Relaxed structures from a DFT study of HCl adsorbed on bare anatase TiO2(101)

They can include metastable forms and reference structures, such as a clean host or a free molecule. Learned potentials proposed many of the starting structures, and made any amorphous part.

A slab (ClHO96Ti48), relaxed in r2SCAN+rVV10 with the first 36 atoms held:
146
Lattice="11.3252 0 0 0 10.2475 0 0 0 30" pbc="T T F"
O 3.773 1.525 5
O 7.548 1.525 5
O 11.323 1.525 5
O 1.885 6.649 5
O 5.661 6.649 5
O 9.436 6.649 5
O 1.886 3.627 5.66
O 5.661 3.627 5.66
O 9.436 3.627 5.66
O 3.773 8.751 5.66
O 7.548 8.751 5.66
O 11.323 8.751 5.66
Ti 3.774 3.12 5.878
Ti 7.549 3.12 5.878
Ti 11.324 3.12 5.878
Ti 1.886 8.243 5.878
Ti 5.661 8.243 5.878
Ti 9.436 8.243 5.878
Ti 3.773 0.345 6.408
Ti 7.548 0.345 6.408
Ti 11.323 0.345 6.408
O 3.773 5.083 6.402
O 7.548 5.083 6.402
O 11.323 5.083 6.402
Ti 1.885 5.469 6.408
Ti 5.66 5.469 6.408
Ti 9.435 5.469 6.408
O 1.886 10.207 6.402
O 5.661 10.207 6.402
O 9.436 10.207 6.402
O 3.773 2.171 7.378
O 7.549 2.171 7.378
O 11.324 2.171 7.378
O 1.886 7.295 7.378
O 5.661 7.295 7.378
O 9.436 7.295 7.378
O 1.886 5.043 8.45
O 5.661 5.042 8.449
O 9.435 5.042 8.45
O 3.773 10.162 8.452
O 7.549 10.162 8.453
O 11.323 10.16 8.457
Ti 3.775 1.668 9.321
Ti 7.549 1.668 9.322
Ti 11.322 1.66 9.322
Ti 1.885 6.797 9.318
Ti 5.661 6.795 9.321
Ti 9.437 6.794 9.321
O 1.885 2.067 9.371
O 5.661 2.069 9.37
O 9.437 2.067 9.372
O 3.773 7.195 9.37
O 7.549 7.195 9.371
O 11.324 7.195 9.372
O 3.773 3.565 9.938
O 7.549 3.565 9.939
O 11.323 3.565 9.935
O 5.661 8.689 9.948
Ti 1.884 3.945 9.984
Ti 9.438 3.949 9.989
Ti 5.661 3.951 9.987
O 1.885 8.688 9.95
O 9.437 8.688 9.95
Ti 3.773 9.076 9.994
Ti 7.549 9.076 9.995
Ti 11.323 9.073 10.008
O 3.775 0.609 10.844
O 7.547 0.609 10.845
O 11.323 0.605 10.85
O 1.883 5.734 10.844
O 5.66 5.733 10.841
O 9.439 5.734 10.844
O 1.882 3.528 11.949
O 5.661 3.531 11.955
O 9.44 3.529 11.953
O 11.324 8.643 11.984
O 3.77 8.653 11.964
O 7.554 8.653 11.965
Ti 3.776 0.187 12.816
Ti 7.548 0.187 12.817
Ti 11.32 0.172 12.822
Ti 1.883 5.324 12.793
Ti 5.662 5.316 12.808
Ti 9.437 5.316 12.808
O 1.884 0.571 12.858
O 5.661 0.572 12.862
O 9.437 0.57 12.862
O -0.001 5.7 12.872
O 3.772 5.705 12.857
O 7.549 5.705 12.856
O -0.001 2.067 13.435
O 3.774 2.07 13.424
O 7.548 2.07 13.428
O 5.661 7.196 13.431
Ti 1.883 2.458 13.463
Ti 5.662 2.473 13.48
Ti 9.438 2.468 13.475
O 1.885 7.187 13.46
O 9.436 7.189 13.457
Ti 3.775 7.596 13.49
Ti 7.548 7.594 13.492
Ti 11.322 7.589 13.537
O 1.893 4.218 14.332
O 5.66 4.226 14.344
O 9.426 4.222 14.338
O 3.767 9.356 14.356
O 7.547 9.353 14.357
O 11.323 9.351 14.371
O 1.903 1.976 15.424
O 5.658 1.976 15.43
O 9.433 1.976 15.42
O 3.803 7.116 15.432
O 7.533 7.106 15.435
O 11.315 7.102 15.488
Ti 1.883 3.845 16.315
O 11.322 4.221 16.334
Ti 5.664 3.805 16.391
Ti 9.438 3.819 16.372
O 3.778 4.193 16.374
O 7.546 4.199 16.372
Ti 3.764 8.942 16.404
Ti 7.546 8.935 16.403
Ti 11.319 8.919 16.421
O 1.879 9.342 16.406
O 5.652 9.329 16.405
O 9.434 9.32 16.407
Ti 5.657 1.035 16.934
Ti 9.435 1.04 16.926
Ti 1.873 1.053 16.935
Ti 3.787 6.159 16.925
Ti 7.545 6.155 16.934
Ti 11.319 6.145 17.027
O 1.907 5.66 17.083
O 9.422 5.654 17.143
O 3.76 0.546 17.167
O 7.546 0.533 17.153
O 11.319 0.539 17.159
O 5.662 5.643 17.165
O 5.662 2.637 17.805
O 9.448 2.646 17.787
O 1.803 2.687 17.797
O 0.001 7.773 17.849
O 3.76 7.757 17.805
O 7.544 7.757 17.808
H 0.86 3.745 18.916
Cl 0.219 4.742 19.503

A slab (ClHO96Ti48), relaxed in r2SCAN+rVV10 with the first 36 atoms held:
146
Lattice="11.3252 0 0 0 10.2475 0 0 0 30" pbc="T T F"
O 3.773 1.525 5
O 7.548 1.525 5
O 11.323 1.525 5
O 1.885 6.649 5
O 5.661 6.649 5
O 9.436 6.649 5
O 1.886 3.627 5.66
O 5.661 3.627 5.66
O 9.436 3.627 5.66
O 3.773 8.751 5.66
O 7.548 8.751 5.66
O 11.323 8.751 5.66
Ti 3.774 3.12 5.878
Ti 7.549 3.12 5.878
Ti 11.324 3.12 5.878
Ti 1.886 8.243 5.878
Ti 5.661 8.243 5.878
Ti 9.436 8.243 5.878
Ti 3.773 0.345 6.408
Ti 7.548 0.345 6.408
Ti 11.323 0.345 6.408
O 3.773 5.083 6.402
O 7.548 5.083 6.402
O 11.323 5.083 6.402
Ti 1.885 5.469 6.408
Ti 5.66 5.469 6.408
Ti 9.435 5.469 6.408
O 1.886 10.207 6.402
O 5.661 10.207 6.402
O 9.436 10.207 6.402
O 3.773 2.171 7.378
O 7.549 2.171 7.378
O 11.324 2.171 7.378
O 1.886 7.295 7.378
O 5.661 7.295 7.378
O 9.436 7.295 7.378
O 7.549 10.166 8.45
O 11.324 10.165 8.449
O 1.887 5.039 8.452
O 5.661 5.036 8.457
O 9.435 5.039 8.452
O 3.773 10.166 8.45
Ti 3.774 1.671 9.32
Ti 7.548 1.673 9.318
Ti 11.324 1.671 9.32
Ti 1.886 6.792 9.322
Ti 5.659 6.784 9.322
Ti 9.437 6.792 9.321
O 1.886 2.071 9.371
O 5.661 2.071 9.372
O 9.435 2.071 9.37
O 3.774 7.191 9.371
O 7.548 7.191 9.37
O 11.324 7.192 9.369
O 11.323 3.565 9.948
O 1.886 8.689 9.939
O 5.661 8.688 9.935
O 9.436 8.688 9.938
O 3.774 3.564 9.95
O 7.548 3.564 9.95
Ti 5.66 3.949 10.009
Ti 1.886 3.952 9.995
Ti 9.436 3.952 9.994
Ti 3.775 9.073 9.988
Ti 7.546 9.069 9.983
Ti 11.324 9.074 9.987
O 3.777 0.611 10.844
O 7.545 0.61 10.844
O 11.323 0.61 10.841
O 1.885 5.733 10.845
O 9.437 5.733 10.844
O 5.66 5.729 10.85
O 7.544 8.652 11.949
O 1.891 3.529 11.965
O 5.661 3.519 11.984
O 9.432 3.529 11.965
O 3.778 8.653 11.953
O 11.324 8.654 11.955
Ti -0.001 0.192 12.807
Ti 3.774 0.193 12.807
Ti 7.546 0.201 12.792
Ti 1.885 5.311 12.817
Ti 5.658 5.295 12.823
Ti 9.439 5.311 12.816
O 1.886 0.581 12.856
O 5.662 0.576 12.874
O 9.434 0.582 12.856
O 3.774 5.694 12.862
O 7.547 5.695 12.858
O 11.324 5.696 12.862
O 11.324 2.073 13.431
O 1.885 7.193 13.428
O 5.661 7.191 13.436
O 9.437 7.194 13.424
O 3.774 2.065 13.457
O 7.548 2.063 13.461
Ti 1.885 2.471 13.492
Ti 5.659 2.465 13.538
Ti 9.438 2.472 13.491
Ti 3.775 7.591 13.475
Ti 7.546 7.582 13.463
Ti 11.324 7.596 13.48
O 3.762 9.346 14.338
O 7.558 9.341 14.332
O 11.323 9.35 14.343
O 1.885 4.229 14.357
O 5.661 4.227 14.371
O 9.429 4.233 14.357
O 1.871 1.983 15.435
O 9.466 1.992 15.432
O 3.77 7.1 15.419
O 7.567 7.1 15.424
O 11.32 7.101 15.43
O 5.651 1.98 15.489
Ti 7.547 8.97 16.314
O 5.659 9.345 16.333
Ti 1.883 3.812 16.403
Ti 5.657 3.796 16.422
Ti 9.426 3.82 16.404
O 3.772 4.196 16.407
O 7.542 4.219 16.407
O 11.314 4.207 16.404
Ti 0.002 8.93 16.39
Ti 3.775 8.944 16.371
O 1.884 9.325 16.371
O 9.441 9.318 16.375
Ti 1.882 1.032 16.934
Ti 9.45 1.036 16.926
Ti 3.773 6.164 16.926
Ti 7.536 6.179 16.936
Ti 11.319 6.159 16.934
Ti 5.657 1.021 17.027
O 3.759 0.531 17.143
O 7.57 0.538 17.081
O 0 0.52 17.166
O 1.884 5.657 17.152
O 5.656 5.664 17.159
O 9.424 5.67 17.167
O 1.881 2.635 17.808
O 9.423 2.634 17.805
O 0.002 7.762 17.804
O 3.785 7.771 17.786
O 7.466 7.811 17.797
O 5.665 2.65 17.85
H 6.513 8.867 18.908
Cl 5.88 9.87 19.496
